Relaxed structures from a DFT study of a free-standing 0.47 nm diameter [010] nanowire of Ni2Si (Pnma); 6 atoms per repeat

They can include metastable forms, forms that only their symmetry keeps from distorting, and reference structures, such as a clean host or a free molecule. Many lattices were held, and may come from another functional.

A wire (4 Ni and 2 Si atoms), relaxed in PBEsol:
6
Lattice="3.6987 0 0 0 14.4 0 0 -7.2 12.4708" pbc="T F F"
Ni 2.774 3.784 4.715
Si 0.925 2.814 5.555
Ni 0.925 5.079 5.836
Ni 2.774 2.121 6.635
Si 2.774 4.386 6.916
Ni 0.925 3.416 7.755

A wire (4 Ni and 2 Si atoms), relaxed in r2SCAN:
6
Lattice="3.6987 0 0 0 14.4 0 0 -7.2 12.4708" pbc="T F F"
Ni 2.774 3.779 4.711
Si 0.925 2.816 5.557
Ni 0.925 5.088 5.842
Ni 2.774 2.112 6.629
Si 2.774 4.384 6.914
Ni 0.925 3.421 7.76
